Relaxed structures: P21/c TaON(100) on P21 HfZrO4(001) [ferroelectric hafnia (100)]

1 cell of TaON(100) on 1 of HfZrO4(001), with [010] along [100]; the film is strained by +0.2% and −2.2% in the plane and +0.8% along its normal. The learned potential PET-MAD placed the film on the substrate, for up to three pairs of terminations. DFT then relaxed up to 6 Å on each side of the interface, with the rest of the substrate held and the rest of the film rigid, and the same atoms of each slab alone.

The interface (8 Hf, 16 N, 48 O, 16 Ta and 8 Zr atoms), relaxed in r2SCAN+rVV10:
96
Lattice="5.0394 0 0 0 5.0603 0 0 0 53.76" pbc="T T F"
O 5.006 1.251 6.806
O 2.551 3.938 6.98
Zr 3.819 2.526 7.764
Zr 1.22 0.051 7.914
O 2.286 1.614 8.617
O 4.958 3.786 8.887
O 4.916 1.265 9.41
O 2.312 4.186 9.735
Hf 1.201 2.529 10.341
Hf 3.86 0.02 10.659
O 2.828 1.747 11.235
O 0.189 3.791 11.644
O 0.182 1.266 11.961
O 2.894 4.362 12.447
Zr 3.859 2.51 12.978
Zr 1.175 5.04 13.308
O 2.14 1.832 13.839
O 4.842 3.784 14.381
O 4.833 1.252 14.551
O 2.173 4.335 15.077
Hf 1.164 2.516 15.599
Hf 3.871 5.046 15.934
O 2.862 1.805 16.456
O 0.202 3.782 16.982
O 0.193 1.254 17.151
O 2.895 4.362 17.694
Zr 3.86 2.51 18.225
Zr 1.176 5.04 18.555
O 2.141 1.832 19.085
O 4.843 3.784 19.628
O 4.834 1.252 19.798
O 2.174 4.335 20.323
Hf 1.165 2.516 20.845
Hf 3.872 5.046 21.181
O 2.863 1.805 21.703
O 0.212 3.791 22.223
O 0.218 1.276 22.387
O 2.878 4.326 22.893
Zr 3.853 2.513 23.463
Zr 1.206 5.058 23.815
O 2.444 1.585 24.717
O 4.764 3.878 24.793
O 4.999 1.339 24.916
O 2.171 4.155 25.446
Hf 3.718 0.227 26.174
Hf 0.866 2.751 26.199
O 4.268 1.953 27.233
O 0.148 4.424 27.264
O 2.594 0.226 27.897
O 1.868 2.712 27.941
Ta 3.313 1.896 29.044
Ta 1.213 4.428 29.037
N 4.804 0.587 29.774
N 4.755 3.116 29.787
N 2.225 0.675 30.34
N 2.296 3.211 30.336
Ta 0.783 1.902 31.08
Ta 3.743 4.432 31.08
O 4.368 1.088 32.197
O 0.16 3.619 32.2
O 1.848 1.896 32.835
O 2.68 4.425 32.836
Ta 3.297 1.085 33.954
Ta 1.229 3.617 33.954
N 4.756 2.283 34.705
N 4.809 4.812 34.705
N 2.287 2.419 35.252
N 2.238 4.949 35.251
Ta 0.777 1.086 36.003
Ta 3.748 3.616 36.003
O 4.395 0.24 37.134
O 0.129 2.77 37.133
O 1.878 1.127 37.752
O 2.647 3.659 37.751
Ta 3.297 0.28 38.882
Ta 1.229 2.812 38.882
N 4.756 1.478 39.632
N 4.809 4.007 39.633
N 2.287 1.614 40.179
N 2.238 4.144 40.179
Ta 0.777 0.281 40.931
Ta 3.748 2.811 40.93
O 0.166 1.989 42.032
O 4.358 4.52 42.031
O 1.862 0.303 42.7
O 2.662 2.835 42.699
Ta 1.279 1.988 43.826
Ta 3.248 4.519 43.822
N 4.745 0.688 44.452
N 4.818 3.219 44.452
N 2.273 0.774 45.194
N 2.251 3.306 45.193
Ta 3.873 1.997 45.798
Ta 0.652 4.529 45.8
O 4.891 0.842 46.95
O 4.676 3.372 46.95

The strained slab of P21/c TaON(100) alone (16 N, 16 O and 16 Ta atoms), relaxed in r2SCAN+rVV10:
48
Lattice="5.0394 0 0 0 5.0603 0 0 0 33.6" pbc="T T F"
O 2.46 0.443 7.315
O 2.067 2.973 7.316
Ta 3.17 1.914 8.45
Ta 1.358 4.444 8.45
N 4.819 0.592 9.057
N 4.748 3.122 9.057
N 2.237 0.674 9.8
N 2.29 3.204 9.799
Ta 0.739 1.895 10.427
Ta 3.789 4.426 10.426
O 4.377 1.071 11.545
O 0.151 3.601 11.545
O 1.837 1.883 12.204
O 2.691 4.413 12.204
Ta 3.297 1.074 13.312
Ta 1.23 3.605 13.312
N 4.756 2.272 14.062
N 4.809 4.801 14.063
N 2.287 2.408 14.609
N 2.238 4.938 14.609
Ta 0.778 1.075 15.361
Ta 3.748 3.605 15.361
O 4.396 0.229 16.492
O 0.13 2.758 16.491
O 1.878 1.116 17.109
O 2.648 3.647 17.108
Ta 3.297 0.269 18.24
Ta 1.23 2.8 18.24
N 4.756 1.467 18.99
N 4.809 3.996 18.991
N 2.287 1.603 19.537
N 2.238 4.133 19.537
Ta 0.778 0.27 20.289
Ta 3.748 2.8 20.288
O 0.167 1.978 21.39
O 4.359 4.509 21.389
O 1.862 0.292 22.057
O 2.663 2.824 22.057
Ta 1.28 1.977 23.183
Ta 3.249 4.508 23.18
N 4.746 0.677 23.81
N 4.818 3.208 23.809
N 2.273 0.763 24.552
N 2.252 3.294 24.551
Ta 3.873 1.986 25.156
Ta 0.653 4.517 25.158
O 4.891 0.831 26.308
O 4.677 3.36 26.308

The interface (8 Hf, 16 N, 48 O, 16 Ta and 8 Zr atoms), relaxed in r2SCAN+rVV10:
96
Lattice="5.0394 0 0 0 5.0603 0 0 0 53.76" pbc="T T F"
O 0.007 1.216 6.799
O 2.485 3.902 6.989
Hf 1.207 2.496 7.728
Hf 3.809 0.032 7.911
O 2.71 1.572 8.595
O 0.101 3.769 8.836
O 0.096 1.246 9.382
O 2.776 4.206 9.724
Zr 3.832 2.51 10.339
Zr 1.189 0.005 10.63
O 2.172 1.769 11.22
O 4.861 3.786 11.654
O 4.843 1.26 11.958
O 2.172 4.335 12.437
Hf 1.163 2.516 12.958
Hf 3.87 5.046 13.294
O 2.861 1.805 13.816
O 0.201 3.782 14.341
O 0.192 1.254 14.511
O 2.894 4.362 15.054
Zr 3.859 2.51 15.584
Zr 1.175 5.04 15.915
O 2.14 1.832 16.445
O 4.842 3.784 16.988
O 4.833 1.252 17.158
O 2.173 4.335 17.683
Hf 1.164 2.516 18.205
Hf 3.871 5.046 18.541
O 2.862 1.805 19.063
O 0.202 3.782 19.588
O 0.193 1.254 19.758
O 2.895 4.362 20.301
Zr 3.86 2.51 20.831
Zr 1.176 5.04 21.162
O 2.141 1.832 21.692
O 4.838 3.792 22.226
O 4.806 1.273 22.388
O 2.191 4.31 22.886
Hf 1.172 2.524 23.441
Hf 3.844 0.008 23.8
O 2.611 1.611 24.638
O 0.282 3.884 24.767
O 0.052 1.348 24.894
O 2.896 4.199 25.441
Zr 1.329 0.238 26.169
Zr 4.17 2.756 26.19
O 0.781 1.986 27.235
O 4.899 4.452 27.276
O 2.467 0.272 27.905
O 3.17 2.759 27.952
Ta 3.835 4.46 29.046
Ta 1.734 1.929 29.055
N 0.245 0.622 29.781
N 0.292 3.15 29.795
N 2.75 3.242 30.348
N 2.823 0.707 30.352
Ta 4.264 1.937 31.089
Ta 1.305 4.467 31.089
O 0.68 1.124 32.207
O 4.886 3.655 32.209
O 3.201 1.927 32.845
O 2.365 4.457 32.846
Ta 1.75 1.122 33.964
Ta 3.817 3.65 33.964
N 0.29 2.317 34.715
N 0.237 4.849 34.714
N 2.758 2.454 35.261
N 2.807 4.984 35.261
Ta 4.268 1.121 36.012
Ta 1.297 3.651 36.013
O 0.649 0.275 37.142
O 4.915 2.805 37.144
O 3.167 1.163 37.76
O 2.398 3.692 37.761
Ta 1.75 0.317 38.892
Ta 3.817 2.845 38.892
N 0.29 1.512 39.643
N 0.237 4.043 39.642
N 2.758 1.649 40.188
N 2.807 4.179 40.189
Ta 4.268 0.316 40.94
Ta 1.297 2.846 40.94
O 4.878 2.025 42.041
O 0.686 4.554 42.041
O 3.182 0.34 42.708
O 2.382 2.868 42.709
Ta 3.769 2.024 43.832
Ta 1.8 4.554 43.835
N 0.299 0.724 44.461
N 0.226 3.254 44.461
N 2.772 0.81 45.203
N 2.793 3.339 45.204
Ta 1.173 2.034 45.809
Ta 4.393 4.562 45.807
O 0.157 0.876 46.959
O 0.371 3.407 46.959
